Relaxed structures: P63/mmc MgMoN2(10-12) on F-43m GaAs(110)

2 cells of MgMoN2(10-12) on 3 of GaAs(110), with [1-210] along [001]; the film is strained by +2.9% and −2.8% in the plane and +0.2% along its normal. The learned potential PET-MAD placed the film on the substrate, for up to three pairs of terminations. DFT then relaxed up to 6 Å on each side of the interface, with the rest of the substrate held and the rest of the film rigid, and the same atoms of each slab alone.

The interface (36 As, 36 Ga, 40 Mg, 40 Mo and 80 N atoms), relaxed in r2SCAN+rVV10:
232
Lattice="0 5.6497 0 -11.9848 0 0 0 0 60.48" pbc="T T F"
As -7.998 1.229 7.078
As -4.003 1.229 7.078
As -0.008 1.229 7.078
Ga -9.995 2.421 7.747
Ga -6 2.421 7.747
Ga -2.005 2.421 7.747
Ga -7.991 0.015 9.231
Ga -3.996 0.015 9.231
Ga -0.001 0.015 9.231
As -9.99 4.246 9.331
As -5.995 4.246 9.331
As -2 4.246 9.331
As -7.991 1.387 11.297
As -3.996 1.387 11.297
As -0.001 1.387 11.297
Ga -9.987 2.811 11.328
Ga -5.992 2.811 11.328
Ga -1.998 2.811 11.328
Ga -7.99 0 13.31
Ga -3.995 0 13.31
Ga 0 0 13.31
As -9.987 4.237 13.31
As -5.992 4.237 13.31
As -1.997 4.237 13.31
As -7.99 1.412 15.308
As -3.995 1.412 15.308
As 0 1.412 15.308
Ga -9.987 2.825 15.308
Ga -5.992 2.825 15.308
Ga -1.997 2.825 15.308
Ga -7.99 0 17.305
Ga -3.995 0 17.305
Ga 0 0 17.305
As -9.987 4.237 17.305
As -5.992 4.237 17.305
As -1.997 4.237 17.305
As -7.99 1.412 19.303
As -3.995 1.412 19.303
As 0 1.412 19.303
Ga -9.987 2.825 19.303
Ga -5.992 2.825 19.303
Ga -1.997 2.825 19.303
Ga -7.99 0 21.3
Ga -3.995 0 21.3
Ga 0 0 21.3
As -9.987 4.237 21.3
As -5.992 4.237 21.3
As -1.997 4.237 21.3
As -7.99 1.412 23.297
As -3.995 1.412 23.297
As 0 1.412 23.297
Ga -9.987 2.825 23.297
Ga -5.992 2.825 23.297
Ga -1.997 2.825 23.297
As -2.02 4.291 25.23
Ga -7.892 5.583 25.215
Ga -0.022 0.019 25.302
As -5.93 4.192 25.347
As -9.976 4.303 25.271
Ga -4.02 0.079 25.384
Ga -9.945 2.677 27.042
As -7.896 1.427 27.108
Ga -2.018 2.866 27.172
As -0.016 1.423 27.303
As -3.984 1.48 27.454
Ga -5.923 2.995 27.533
As -1.956 4.185 29.135
Ga -8.101 0.292 29.198
Ga -11.911 5.56 29.294
Ga -3.83 0.001 29.506
As -9.676 3.157 29.531
As -5.997 4.581 29.531
N -8.751 1.752 30.388
N -8.872 4.578 30.398
Mo -10.784 1.728 31.445
Mo -10.802 4.586 31.448
N -3.588 0.364 31.576
N -0.361 0.361 31.59
Mg -1.953 1.809 31.564
Mg -7.691 3.163 31.569
N -0.308 3.145 31.657
Mg -1.937 4.549 31.689
Mg -7.968 0.334 31.821
N -3.614 3.149 31.945
Mo -5.098 4.501 32.214
Mo -5.036 1.752 32.27
N -9.954 0.337 32.724
N -9.951 3.145 32.718
N -7.026 1.75 33.046
N -7.046 4.549 33.046
Mo -11.898 0.336 33.676
Mo -11.884 3.153 33.676
N -1.46 1.742 33.842
N -1.461 4.574 33.84
Mg -3.028 0.329 34.02
Mg -9.061 1.76 34.019
Mg -3.037 3.159 34.028
Mg -9.07 4.548 34.016
N -4.687 1.718 34.218
N -4.674 4.589 34.223
Mo -6.272 0.325 34.403
Mo -6.27 3.16 34.411
N -11.087 1.742 34.995
N -11.09 4.57 34.991
N -8.201 0.33 35.354
N -8.195 3.157 35.358
Mo -1.035 1.745 35.934
Mo -1.036 4.57 35.934
N -2.587 0.333 36.122
N -2.588 3.155 36.122
Mg -10.213 0.328 36.306
Mg -4.22 1.74 36.307
Mg -10.213 3.153 36.306
Mg -4.22 4.565 36.307
N -5.851 0.334 36.495
N -5.851 3.159 36.495
Mo -7.402 1.744 36.684
Mo -7.402 4.569 36.684
N -0.23 0.335 37.248
N -0.23 3.159 37.248
N -9.331 1.738 37.64
N -9.331 4.563 37.64
Mo -2.159 0.33 38.203
Mo -2.159 3.155 38.203
N -3.711 1.74 38.395
N -3.711 4.564 38.395
Mg -5.339 0.328 38.581
Mg -11.332 1.741 38.581
Mg -5.339 3.153 38.581
Mg -11.332 4.566 38.581
N -6.97 1.747 38.77
N -6.97 4.572 38.77
Mo -8.521 0.332 38.959
Mo -8.521 3.156 38.959
N -1.35 1.747 39.522
N -1.35 4.572 39.522
N -10.45 0.326 39.914
N -10.45 3.151 39.914
Mo -3.278 1.742 40.478
Mo -3.278 4.567 40.478
N -4.83 0.327 40.67
N -4.83 3.152 40.67
Mg -0.466 0.328 40.855
Mg -6.458 1.74 40.856
Mg -0.466 3.153 40.855
Mg -6.458 4.565 40.856
N -8.089 0.334 41.044
N -8.089 3.159 41.044
Mo -9.64 1.744 41.234
Mo -9.64 4.569 41.234
N -2.469 0.335 41.797
N -2.469 3.159 41.797
N -11.569 1.738 42.189
N -11.569 4.563 42.189
Mo -4.397 0.33 42.753
Mo -4.397 3.155 42.753
N -5.949 1.74 42.945
N -5.949 4.564 42.945
Mg -7.577 0.328 43.131
Mg -1.585 1.741 43.13
Mg -7.577 3.153 43.131
Mg -1.585 4.566 43.13
N -9.208 1.747 43.319
N -9.208 4.572 43.319
Mo -10.759 0.332 43.509
Mo -10.759 3.156 43.509
N -3.588 1.747 44.072
N -3.588 4.572 44.072
N -0.704 0.326 44.464
N -0.704 3.151 44.464
Mo -5.516 1.742 45.028
Mo -5.516 4.567 45.028
N -7.068 0.327 45.219
N -7.068 3.152 45.219
Mg -2.704 0.328 45.405
Mg -8.696 1.74 45.406
Mg -2.704 3.153 45.405
Mg -8.696 4.565 45.406
N -10.327 0.334 45.594
N -10.327 3.159 45.594
Mo -11.878 1.744 45.784
Mo -11.878 4.569 45.784
N -4.707 0.335 46.347
N -4.707 3.159 46.347
N -1.823 1.738 46.739
N -1.823 4.563 46.739
Mo -6.635 0.33 47.303
Mo -6.635 3.155 47.303
N -8.187 1.74 47.494
N -8.187 4.564 47.494
Mg -9.816 0.328 47.681
Mg -3.823 1.741 47.68
Mg -9.816 3.153 47.681
Mg -3.823 4.566 47.68
N -11.446 1.747 47.869
N -11.446 4.572 47.869
Mo -1.014 0.33 48.045
Mo -1.014 3.155 48.045
N -5.838 1.743 48.616
N -5.838 4.568 48.616
N -2.927 0.328 48.95
N -2.927 3.153 48.95
Mo -7.751 1.74 49.605
Mo -7.751 4.564 49.605
N -9.334 0.33 49.754
N -9.334 3.155 49.754
Mg -5.014 0.331 49.932
Mg -11.019 1.745 49.949
Mg -5.014 3.156 49.932
Mg -11.019 4.57 49.949
N -0.593 0.331 50.123
N -0.593 3.156 50.123
Mo -2.122 1.743 50.243
Mo -2.122 4.567 50.243
N -7.027 0.329 51.012
N -7.027 3.154 51.012
N -4.071 1.742 51.113
N -4.071 4.567 51.113
Mo -9.086 0.329 51.686
Mo -9.086 3.154 51.686
N -10.521 1.745 52.099
N -10.521 4.569 52.099
Mg -0.206 0.333 52.3
Mg -0.206 3.158 52.3
Mg -6.043 1.746 52.407
Mg -6.043 4.571 52.407
Mo -3.38 0.331 52.458
N -1.822 1.743 52.482
Mo -3.38 3.156 52.458
N -1.822 4.568 52.482
N -4.847 0.333 53.442
N -4.847 3.158 53.442

The strained slab of P63/mmc MgMoN2(10-12) alone (40 Mg, 40 Mo and 80 N atoms), relaxed in r2SCAN+rVV10:
160
Lattice="0 5.6497 0 -11.9848 0 0 0 0 36" pbc="T T F"
N -9.12 1.783 6.546
N -9.12 4.608 6.546
Mg -7.87 0.37 7.533
N -0.166 0.37 7.51
Mo -10.597 1.782 7.525
Mg -7.87 3.195 7.533
N -0.166 3.195 7.51
Mo -10.597 4.607 7.525
Mg -1.789 1.782 7.673
Mg -1.789 4.607 7.673
N -3.478 0.37 7.88
N -3.478 3.195 7.88
Mo -4.926 1.783 8.253
Mo -4.926 4.607 8.253
N -9.913 0.37 8.853
N -9.913 3.195 8.853
N -6.979 1.783 8.99
N -6.979 4.607 8.99
Mo -11.868 0.37 9.716
Mo -11.868 3.195 9.716
N -1.42 1.782 9.854
N -1.42 4.607 9.854
Mg -2.978 0.37 10.023
Mg -8.963 1.782 10.032
Mg -2.978 3.195 10.023
Mg -8.963 4.607 10.032
N -4.652 1.783 10.22
N -4.652 4.607 10.22
Mo -6.231 0.37 10.382
Mo -6.231 3.195 10.382
N -11.072 1.782 11.029
N -11.072 4.607 11.029
N -8.151 0.37 11.363
N -8.151 3.195 11.363
Mo -1.003 1.783 11.944
Mo -1.003 4.608 11.944
N -2.554 0.37 12.129
N -2.554 3.194 12.129
Mg -10.173 0.367 12.309
Mg -4.18 1.779 12.31
Mg -10.173 3.192 12.309
Mg -4.18 4.604 12.31
N -5.811 0.373 12.498
N -5.811 3.198 12.498
Mo -7.362 1.783 12.687
Mo -7.362 4.607 12.687
N -0.191 0.373 13.251
N -0.191 3.198 13.251
N -9.292 1.777 13.643
N -9.292 4.602 13.643
Mo -2.119 0.368 14.206
Mo -2.119 3.193 14.206
N -3.671 1.778 14.398
N -3.671 4.603 14.398
Mg -5.3 0.367 14.585
Mg -11.292 1.779 14.584
Mg -5.3 3.191 14.585
Mg -11.292 4.604 14.584
N -6.93 1.786 14.773
N -6.93 4.61 14.773
Mo -8.481 0.37 14.962
Mo -8.481 3.195 14.962
N -1.31 1.786 15.526
N -1.31 4.61 15.526
N -10.411 0.365 15.918
N -10.411 3.189 15.918
Mo -3.238 1.781 16.481
Mo -3.238 4.606 16.481
N -4.79 0.366 16.673
N -4.79 3.191 16.673
Mg -0.426 0.367 16.858
Mg -6.419 1.779 16.86
Mg -0.426 3.192 16.858
Mg -6.419 4.604 16.86
N -8.049 0.373 17.047
N -8.049 3.198 17.047
Mo -9.6 1.783 17.237
Mo -9.6 4.607 17.237
N -2.429 0.373 17.8
N -2.429 3.198 17.8
N -11.53 1.777 18.192
N -11.53 4.602 18.192
Mo -4.357 0.368 18.756
Mo -4.357 3.193 18.756
N -5.91 1.778 18.948
N -5.91 4.603 18.948
Mg -7.538 0.367 19.134
Mg -1.545 1.779 19.133
Mg -7.538 3.191 19.134
Mg -1.545 4.604 19.133
N -9.168 1.786 19.322
N -9.168 4.61 19.322
Mo -10.719 0.37 19.512
Mo -10.719 3.195 19.512
N -3.548 1.786 20.075
N -3.548 4.61 20.075
N -0.664 0.365 20.467
N -0.664 3.189 20.467
Mo -5.477 1.781 21.031
Mo -5.477 4.606 21.031
N -7.029 0.366 21.223
N -7.029 3.191 21.223
Mg -2.665 0.367 21.408
Mg -8.657 1.779 21.409
Mg -2.665 3.192 21.408
Mg -8.657 4.604 21.409
N -10.287 0.373 21.597
N -10.287 3.198 21.597
Mo -11.838 1.783 21.787
Mo -11.838 4.607 21.787
N -4.667 0.373 22.35
N -4.667 3.198 22.35
N -1.783 1.777 22.742
N -1.783 4.602 22.742
Mo -6.596 0.368 23.306
Mo -6.596 3.193 23.306
N -8.148 1.778 23.497
N -8.148 4.603 23.497
Mg -9.776 0.367 23.684
Mg -3.784 1.779 23.683
Mg -9.776 3.191 23.684
Mg -3.784 4.604 23.683
N -11.406 1.786 23.872
N -11.406 4.61 23.872
Mo -0.974 0.368 24.048
Mo -0.974 3.193 24.048
N -5.798 1.782 24.619
N -5.798 4.607 24.619
N -2.888 0.367 24.953
N -2.888 3.192 24.953
Mo -7.711 1.778 25.608
Mo -7.711 4.603 25.608
N -9.294 0.369 25.757
N -9.294 3.194 25.757
Mg -4.974 0.37 25.936
Mg -4.974 3.195 25.936
Mg -10.98 1.783 25.952
Mg -10.98 4.608 25.952
N -0.553 0.37 26.126
N -0.553 3.195 26.126
Mo -2.083 1.781 26.246
Mo -2.083 4.606 26.246
N -6.987 0.368 27.015
N -6.987 3.192 27.015
N -4.031 1.781 27.116
N -4.031 4.606 27.116
Mo -9.046 0.367 27.689
Mo -9.046 3.192 27.689
N -10.482 1.783 28.102
N -10.482 4.608 28.102
Mg -0.167 0.372 28.303
Mg -0.167 3.196 28.303
Mg -6.003 1.785 28.41
Mg -6.003 4.609 28.41
Mo -3.34 0.37 28.461
N -1.782 1.782 28.485
Mo -3.34 3.195 28.461
N -1.782 4.607 28.485
N -4.808 0.372 29.445
N -4.808 3.197 29.445
